Relaxed surfaces of Li2NaPb3 (P6/mmm)

Miller indices refer to the conventional cell with roughly a = 6.5 Å, c = 4.5 Å. A slab's termination, or an adsorbate's site, needn't be the most stable one. Unless it was free, the lattice is the bulk crystal's, which may come from another functional.

A (20-21) slab (10 Li, 5 Na and 15 Pb atoms), relaxed in r2SCAN with the first 11 atoms held:
30
Lattice="6.4796 0 0 3.2398 10.7109 0 0 0 25.9728" pbc="T T F"
Na 3.24 0.946 11.393
Li 6.48 5.811 12.19
Pb 6.48 2.888 12.588
Pb 4.86 8.244 12.588
Pb 8.1 8.244 12.588
Li 3.24 10.676 12.986
Na 3.24 4.831 13.783
Li 6.48 9.696 14.58
Pb 1.62 1.418 14.978
Pb 4.86 1.418 14.978
Pb 6.48 6.774 14.978
Li 3.24 8.628 6.885
Pb 1.706 0.046 7.872
Pb 4.773 0.046 7.872
Pb 3.24 6.075 8.194
Li 3.24 2.549 8.325
Na 6.48 7.716 9.304
Li 6.48 1.779 9.602
Pb 3.24 9.097 9.874
Pb 1.604 4.24 10.061
Pb 4.876 4.24 10.061
Li 3.24 6.427 11.075
Li 6.48 3.961 15.263
Na 3.24 8.509 15.798
Li 3.24 3.117 16.774
Pb 3.24 0.189 17.324
Pb 1.67 5.517 17.306
Pb 4.81 5.517 17.306
Li 6.48 7.995 17.631
Na 6.48 2.29 17.84

A (11-21) slab (20 Li, 10 Na and 30 Pb atoms), relaxed in r2SCAN with the first 14 atoms held:
60
Lattice="7.9243 0 0 0.0466 15.8485 0 0 0 28.027" pbc="T T F"
Pb 5.263 2.669 12.693
Pb 5.287 10.593 12.693
Li 5.252 0.031 14.014
Pb 2.614 1.352 14.014
Li 7.901 2.673 14.014
Na 2.626 5.314 14.014
Pb 6.588 5.314 14.014
Li 5.275 7.955 14.014
Pb 2.638 9.276 14.014
Li 7.924 10.597 14.014
Na 2.649 13.238 14.014
Pb 6.611 13.238 14.014
Pb 7.889 0.035 15.334
Pb 7.913 7.959 15.334
Pb 7.471 0.395 7.475
Li 2.618 7.755 8.2
Li 7.937 13.476 8.679
Li 2.305 0.004 8.757
Pb 0.959 2.707 8.76
Pb 5.258 14.778 8.763
Li 7.822 5.605 8.949
Pb 5.333 7.044 8.884
Pb 1.395 10.166 9.148
Na 5.324 2.597 9.221
Na 5.185 10.582 9.296
Pb 2.802 5.242 9.729
Pb 2.683 13.082 9.684
Pb 3.455 8.193 11.08
Pb 7.823 11.973 11.199
Li 2.613 2.71 11.347
Na 7.702 0.164 11.352
Pb 0.034 4.07 11.402
Li 5.234 5.45 11.389
Li 5.148 13.231 11.376
Pb 3.884 15.836 11.353
Na 7.795 8.024 11.575
Li 2.61 10.985 11.681
Li 2.689 15.492 16.346
Na 5.381 2.603 16.452
Li 0.018 5.178 16.638
Pb 5.217 6.558 16.625
Li 2.639 7.918 16.68
Na 5.474 10.464 16.675
Pb 1.414 10.64 16.674
Li 0.151 13.246 16.651
Pb 5.399 14.503 16.828
Pb 1.797 2.435 16.947
Pb 2.45 5.386 18.298
Pb 2.616 13.395 18.343
Na 0.067 0.046 18.732
Na 7.852 8.031 18.806
Pb 3.857 0.462 18.879
Pb 7.843 3.584 19.143
Li 5.354 5.023 19.078
Pb 4.293 7.921 19.268
Li 2.947 10.624 19.27
Pb 0.041 11.699 19.264
Li 5.285 13.001 19.348
Li 2.633 2.873 19.827
Pb 5.705 10.233 20.552

A (10-10) slab (6 Li, 3 Na and 9 Pb atoms), relaxed in r2SCAN with the first 6 atoms held:
18
Lattice="4.5616 0 0 0 6.4796 0 0 0 29.7841" pbc="T T F"
Pb 2.281 0 13.022
Na 0 3.24 13.022
Li 0 0 14.892
Pb 2.281 1.62 15.827
Pb 2.281 4.86 15.827
Li 0 3.24 16.763
Pb 2.281 3.24 7.417
Na 0 0 7.961
Li 0 3.24 9.415
Pb 2.281 1.623 10.139
Pb 2.281 4.856 10.139
Li 0 0 11.212
Na 0 0 18.626
Pb 2.281 3.24 18.641
Li 0 3.24 20.644
Pb 2.281 1.551 21.3
Pb 2.281 4.928 21.3
Li 0 0 22.109

A (11-20) slab (10 Li, 5 Na and 15 Pb atoms), relaxed in r2SCAN with the first 12 atoms held:
30
Lattice="4.5616 0 0 0 11.2231 0 0 0 29.3992" pbc="T T F"
Na 0 0 12.27
Li 0 3.741 12.27
Pb 2.281 5.612 12.27
Li 0 7.482 12.27
Pb 2.281 2.806 13.89
Pb 2.281 8.417 13.89
Pb 2.281 0 15.51
Li 0 1.871 15.51
Na 0 5.612 15.51
Li 0 9.353 15.51
Pb 2.281 2.806 17.129
Pb 2.281 8.417 17.129
Pb 2.281 4.034 7.975
Pb 2.281 7.189 7.975
Li 0 2.007 8.847
Li 0 9.216 8.847
Pb 2.281 0 8.986
Na 0 5.612 9.746
Pb 2.281 2.542 10.717
Pb 2.281 8.681 10.717
Pb 2.281 5.612 18.49
Na 0 0 18.555
Li 0 3.645 18.635
Li 0 7.578 18.635
Pb 2.281 2.867 20.357
Pb 2.281 8.356 20.357
Na 0 5.612 21.076
Pb 2.281 0 21.48
Li 0 1.659 21.615
Li 0 9.564 21.615

A (21-31) slab (24 Li, 12 Na and 36 Pb atoms), relaxed in r2SCAN with the first 26 atoms held:
72
Lattice="11.1901 0 0 -3.6861 15.4139 0 0 0 26.3594" pbc="T T F"
Pb 5.579 1.37 11.256
Pb 3.736 9.077 11.256
Li 3.719 3.637 11.577
Li 1.876 11.344 11.577
Na 1.843 0.465 12.218
Pb 0.922 4.318 12.218
Pb 6.517 4.318 12.218
Na 0 8.172 12.218
Pb -0.922 12.025 12.218
Pb 4.674 12.025 12.218
Li 9.314 4.999 12.859
Li 7.471 12.706 12.859
Pb 7.455 7.266 13.18
Pb 5.612 14.973 13.18
Li 7.438 1.827 13.5
Li 5.595 9.534 13.5
Pb 4.641 2.508 14.141
Pb 10.236 2.508 14.141
Na 3.719 6.361 14.141
Pb 2.798 10.215 14.141
Pb 8.393 10.215 14.141
Na 1.876 14.068 14.141
Li 1.843 3.189 14.782
Li 0 10.896 14.782
Pb -0.016 5.456 15.103
Pb -1.86 13.163 15.103
Li 5.679 14.927 7.166
Li 7.7 9.436 7.835
Pb 7.383 12.552 7.851
Pb 0.67 0.395 8.315
Pb 5.163 8.062 8.634
Pb 6.978 0.1 8.654
Pb -1.071 11.379 8.836
Na 4.026 11.861 8.95
Na 5.447 4.087 9.01
Pb -1.075 8.394 9.093
Li 3.498 0.871 9.202
Li 1.731 8.625 9.174
Pb 1.695 3.19 9.342
Li -0.114 5.714 9.68
Pb 7.798 6.63 9.712
Pb 2.903 6.123 10.058
Li -2.175 13.66 10.11
Pb 0.928 13.775 10.077
Pb 6.036 14.323 10.101
Na 9.442 2.251 10.612
Na 7.384 10.031 10.863
Li 5.381 6.815 11.339
Li 3.462 14.453 11.373
Li 0.181 0.011 15.021
Li -1.586 7.787 14.986
Na 5.682 12.209 15.497
Na 7.31 4.575 15.747
Li 4.051 8.58 16.249
Pb 2.659 0.702 16.301
Pb 7.03 7.917 16.258
Pb 0.948 8.464 16.283
Pb 8.954 0.195 16.648
Li 5.676 1.112 16.679
Pb 3.867 3.635 17.017
Li 2.064 5.955 17.158
Li 0.145 13.615 17.185
Na 0.115 2.739 17.35
Pb 2.951 13.846 17.266
Na -2.15 10.379 17.41
Pb 2.947 10.86 17.524
Pb -1.416 6.725 17.705
Pb -3.287 14.178 17.725
Pb 4.892 6.431 18.045
Pb 5.683 9.688 18.508
Li 5.366 12.804 18.524
Li 7.387 7.312 19.193
